Relaxed surfaces of SrW2O6 (C2/m)

Miller indices refer to the conventional cell with roughly a = 5.3 Å, b = 9.6 Å, c = 5.4 Å, beta = 91.2°. A slab's termination, or an adsorbate's site, needn't be the most stable one. Unless it was free, the lattice is the bulk crystal's, which may come from another functional.

A (111) slab with H2O added as an adsorbate (2 H, 37 O, 6 Sr and 12 W atoms, net moment 12 μB), relaxed in r2SCAN+U with the first 18 atoms held:
57
Lattice="2.9493 7.0492 0 -7.9411 7.0492 0 0 0 24.3312" pbc="T T F"
O -0.9 2.397 6.437
O -3.389 9.447 6.433
O -1.936 5.098 6.571
O -4.432 12.145 6.567
O -4.734 5.616 7.078
O 0.711 5.615 7.078
W -2.899 10.976 7.149
W -0.406 3.925 7.151
Sr -5.432 8.07 7.605
Sr 0.003 8.068 7.606
O -6.52 10.368 7.795
O -1.075 10.37 7.8
W -3.098 5.027 8.021
W -5.594 12.075 8.018
O -7.662 6.958 8.538
O -2.223 6.962 8.537
O -1.358 4.078 8.767
O -3.853 11.125 8.764
O -3.618 5.32 9.815
O 1.837 5.305 9.816
O 0.957 8.034 9.844
O -4.479 8.066 9.862
W -2.695 7.124 10.338
W 2.77 7.109 10.345
O -7.079 8.762 10.66
O -1.629 8.766 10.657
Sr -0.091 4.047 10.939
Sr -2.588 11.094 10.914
O -6.481 6.374 11.179
O -1.069 6.373 11.206
W -5.456 8.024 11.532
W -0.001 8.012 11.496
O -2.04 2.771 12.032
O -3.649 7.107 12.011
O 1.794 7.085 11.987
O -4.531 9.865 12.04
O -4.308 4.01 13.098
O 1.151 4.062 13.136
O -0.446 8.15 13.319
O -5.918 8.224 13.311
W -2.564 3.054 13.822
W -5.043 10.14 13.822
O -1.637 4.753 14.035
O -4.113 11.834 14.086
Sr -2.631 7.07 14.232
Sr 2.543 7.008 14.372
W 0.168 4.129 14.746
W -2.299 11.203 14.72
O -0.945 2.465 14.794
O -3.422 9.526 14.777
O -0.782 10.012 15.274
O -6.2 10.052 15.313
O -4.725 5.672 15.464
O 0.561 5.653 15.525
H -5.921 6.933 16.127
H -6.453 8.399 16.103
O -6.727 7.471 16.235

A (111) slab with NH3 added as an adsorbate (3 H, 1 N, 36 O, 6 Sr and 12 W atoms, net moment 12 μB), relaxed in r2SCAN+U with the first 18 atoms held:
58
Lattice="2.9493 7.0492 0 -7.9411 7.0492 0 0 0 24.3312" pbc="T T F"
O -0.9 2.397 6.437
O -3.389 9.447 6.433
O -1.936 5.098 6.571
O -4.432 12.145 6.567
O -4.734 5.616 7.078
O 0.711 5.615 7.078
W -2.899 10.976 7.149
W -0.406 3.925 7.151
Sr -5.432 8.07 7.605
Sr 0.003 8.068 7.606
O -6.52 10.368 7.795
O -1.075 10.37 7.8
W -3.098 5.027 8.021
W -5.594 12.075 8.018
O -7.662 6.958 8.538
O -2.223 6.962 8.537
O -1.358 4.078 8.767
O -3.853 11.125 8.764
O -3.621 5.322 9.815
O 1.84 5.307 9.816
O 0.958 8.037 9.84
O -4.489 8.058 9.87
W -2.7 7.126 10.336
W 2.769 7.114 10.344
O -7.077 8.764 10.67
O -1.633 8.767 10.652
Sr -0.085 4.051 10.935
Sr -2.597 11.098 10.923
O -6.49 6.379 11.199
O -1.071 6.376 11.202
W -5.456 8.024 11.545
W -0.003 8.012 11.494
O -2.024 2.765 12.029
O -3.651 7.106 12.015
O 1.787 7.082 11.983
O -4.524 9.847 12.053
O -4.289 3.997 13.09
O 1.172 4.061 13.12
O -5.92 8.213 13.337
O -0.451 8.161 13.311
W -2.547 3.051 13.818
W -5.031 10.135 13.841
O -1.636 4.763 14.03
O -4.08 11.827 14.064
Sr -2.627 7.076 14.23
Sr 2.641 7.029 14.33
W 0.18 4.166 14.721
W -2.274 11.197 14.716
O -0.914 2.486 14.786
O -3.41 9.522 14.796
O -0.759 9.995 15.273
O -6.186 10.109 15.318
O -4.687 5.639 15.484
O 0.575 5.696 15.488
H -6.031 6.866 16.53
H -6.61 8.392 16.471
N -6.887 7.416 16.565
H -7.287 7.301 17.489

A (111) slab with NH3 added as an adsorbate (3 H, 1 N, 36 O, 6 Sr and 12 W atoms, net moment 12 μB), relaxed in r2SCAN+U with the first 18 atoms held:
58
Lattice="2.9493 7.0492 0 -7.9411 7.0492 0 0 0 24.3312" pbc="T T F"
O -0.9 2.397 6.437
O -3.389 9.447 6.433
O -1.936 5.098 6.571
O -4.432 12.145 6.567
O -4.734 5.616 7.078
O 0.711 5.615 7.078
W -2.899 10.976 7.149
W -0.406 3.925 7.151
Sr -5.432 8.07 7.605
Sr 0.003 8.068 7.606
O -6.52 10.368 7.795
O -1.075 10.37 7.8
W -3.098 5.027 8.021
W -5.594 12.075 8.018
O -7.662 6.958 8.538
O -2.223 6.962 8.537
O -1.358 4.078 8.767
O -3.853 11.125 8.764
O -3.634 5.326 9.812
O 1.826 5.325 9.811
O 0.938 8.064 9.829
O -4.519 8.053 9.855
W -2.711 7.131 10.328
W 2.727 7.152 10.32
O -1.671 8.788 10.625
O -7.106 8.795 10.675
Sr -0.059 4.094 11.034
Sr -2.605 11.131 10.961
O -1.096 6.395 11.2
O -6.562 6.411 11.258
W -5.473 8.047 11.517
W -0.047 8.052 11.498
O -2.079 2.819 12.015
O -3.68 7.103 11.993
O 1.729 7.097 11.959
O -4.549 9.844 12.065
O -4.277 4.059 13.142
O 1.132 4.006 13.274
O -5.904 8.191 13.333
O -0.547 8.208 13.274
W -2.554 3.071 13.819
W -5.089 10.136 13.847
Sr 2.867 6.995 14.071
O -4.082 11.78 14.057
Sr -2.745 7.022 14.227
O -1.638 4.722 14.278
O -0.846 2.345 14.554
O -3.441 9.487 14.816
W -2.289 11.124 14.771
W 0.158 3.951 15.011
O 0.895 5.829 15.196
O -0.738 9.95 15.297
O -6.17 9.98 15.429
O -4.807 5.575 15.576
H 0.612 6.157 16.056
N -0.509 4.097 16.873
H -1.444 4.379 17.142
H 0.013 3.806 17.689

A (111) slab with NH3 added as an adsorbate (3 H, 1 N, 36 O, 6 Sr and 12 W atoms, net moment 12 μB), relaxed in r2SCAN+U with the first 18 atoms held:
58
Lattice="2.9493 7.0492 0 -7.9411 7.0492 0 0 0 24.3312" pbc="T T F"
O -0.9 2.397 6.437
O -3.389 9.447 6.433
O -1.936 5.098 6.571
O -4.432 12.145 6.567
O -4.734 5.616 7.078
O 0.711 5.615 7.078
W -2.899 10.976 7.149
W -0.406 3.925 7.151
Sr -5.432 8.07 7.605
Sr 0.003 8.068 7.606
O -6.52 10.368 7.795
O -1.075 10.37 7.8
W -3.098 5.027 8.021
W -5.594 12.075 8.018
O -7.662 6.958 8.538
O -2.223 6.962 8.537
O -1.358 4.078 8.767
O -3.853 11.125 8.764
O -3.631 5.325 9.813
O 1.825 5.326 9.811
O 0.936 8.059 9.832
O -4.516 8.051 9.854
W -2.707 7.129 10.329
W 2.727 7.149 10.321
O -1.668 8.785 10.629
O -7.105 8.792 10.674
Sr -0.057 4.091 11.033
Sr -2.598 11.128 10.957
O -1.094 6.393 11.204
O -6.557 6.408 11.253
W -5.471 8.043 11.514
W -0.045 8.049 11.503
O -2.075 2.819 12.012
O -3.679 7.1 11.993
O 1.735 7.1 11.963
O -4.545 9.843 12.058
O -4.267 4.065 13.137
O 1.136 4.007 13.267
O -5.9 8.193 13.33
O -0.542 8.211 13.28
W -2.54 3.073 13.819
W -5.083 10.142 13.837
Sr 2.873 7.001 14.078
O -4.079 11.787 14.05
Sr -2.754 7.018 14.231
O -1.626 4.726 14.277
O -0.836 2.343 14.541
O -3.435 9.497 14.806
W -2.284 11.136 14.761
W 0.171 3.958 15.012
O 0.906 5.826 15.224
O -0.729 9.971 15.298
O -6.168 9.981 15.419
O -4.801 5.595 15.556
H 0.6 6.165 16.071
N -0.528 4.062 16.866
H -1.501 4.211 17.105
H 0.002 3.818 17.692

A (111) slab with NH3 added as an adsorbate (3 H, 1 N, 36 O, 6 Sr and 12 W atoms, net moment 12 μB), relaxed in r2SCAN+U with the first 18 atoms held:
58
Lattice="2.9493 7.0492 0 -7.9411 7.0492 0 0 0 24.3312" pbc="T T F"
O -0.9 2.397 6.437
O -3.389 9.447 6.433
O -1.936 5.098 6.571
O -4.432 12.145 6.567
O -4.734 5.616 7.078
O 0.711 5.615 7.078
W -2.899 10.976 7.149
W -0.406 3.925 7.151
Sr -5.432 8.07 7.605
Sr 0.003 8.068 7.606
O -6.52 10.368 7.795
O -1.075 10.37 7.8
W -3.098 5.027 8.021
W -5.594 12.075 8.018
O -7.662 6.958 8.538
O -2.223 6.962 8.537
O -1.358 4.078 8.767
O -3.853 11.125 8.764
O -3.632 5.327 9.811
O 1.834 5.316 9.813
O 0.938 8.037 9.833
O -4.513 8.057 9.863
W -2.713 7.133 10.327
W 2.746 7.133 10.331
O -1.662 8.783 10.642
O -7.098 8.782 10.673
Sr -0.073 4.082 10.988
Sr -2.602 11.121 10.957
O -6.535 6.399 11.234
O -1.1 6.393 11.214
W -5.47 8.045 11.534
W -0.033 8.038 11.492
O -2.053 2.801 11.981
O -3.678 7.098 11.995
O 1.754 7.089 11.974
O -4.529 9.833 12.076
O -4.26 4.038 13.12
O 1.154 3.991 13.18
O -5.909 8.183 13.344
O -0.48 8.204 13.297
W -2.482 3.055 13.794
W -5.048 10.119 13.872
O -1.561 4.753 14.086
O -4.075 11.796 14.079
Sr -2.69 7.037 14.182
Sr 2.77 7.03 14.168
O -0.855 2.384 14.634
W -2.252 11.173 14.743
O -3.378 9.503 14.8
W 0.245 4.175 14.866
O -0.651 10.066 15.31
O 0.816 5.754 15.408
O -6.163 10.042 15.388
O -4.739 5.634 15.521
H -1.862 3.721 16.667
N -0.886 3.948 16.86
H -0.493 3.172 17.381
H -0.846 4.771 17.451

A (111) slab (36 O, 6 Sr and 12 W atoms, net moment 12 μB), relaxed in r2SCAN+U with the first 18 atoms held:
54
Lattice="2.9493 7.0492 0 -7.9411 7.0492 0 0 0 24.3312" pbc="T T F"
O -0.9 2.397 6.437
O -3.389 9.447 6.433
O -1.936 5.098 6.571
O -4.432 12.145 6.567
O -4.734 5.616 7.078
O 0.711 5.615 7.078
W -2.899 10.976 7.149
W -0.406 3.925 7.151
Sr -5.432 8.07 7.605
Sr 0.003 8.068 7.606
O -6.52 10.368 7.795
O -1.075 10.37 7.8
W -3.098 5.027 8.021
W -5.594 12.075 8.018
O -7.662 6.958 8.538
O -2.223 6.962 8.537
O -1.358 4.078 8.767
O -3.853 11.125 8.764
O -3.614 5.315 9.816
O 1.833 5.313 9.814
O -4.489 8.043 9.855
O 0.957 8.041 9.852
W -2.685 7.119 10.34
W 2.76 7.118 10.338
O -7.078 8.767 10.654
O -1.631 8.767 10.653
Sr -0.095 4.05 10.931
Sr -2.594 11.099 10.93
O -6.507 6.38 11.206
O -1.062 6.379 11.203
W -5.452 8.028 11.517
W -0.006 8.027 11.517
O -2.025 2.78 12.04
O -3.65 7.103 12.003
O 1.795 7.101 12.001
O -4.523 9.83 12.04
O -4.281 4.02 13.091
O 1.164 4.019 13.092
O -5.915 8.185 13.321
O -0.473 8.185 13.319
W -2.539 3.068 13.836
W -5.037 10.118 13.837
O -1.613 4.774 14.06
O -4.11 11.824 14.057
Sr -2.704 7.073 14.25
Sr 2.748 7.074 14.248
W 0.212 4.168 14.709
W -2.285 11.219 14.707
O -0.903 2.479 14.779
O -3.4 9.53 14.778
O -6.197 10.049 15.29
O -0.752 10.051 15.287
O -4.746 5.698 15.425
O 0.701 5.695 15.428
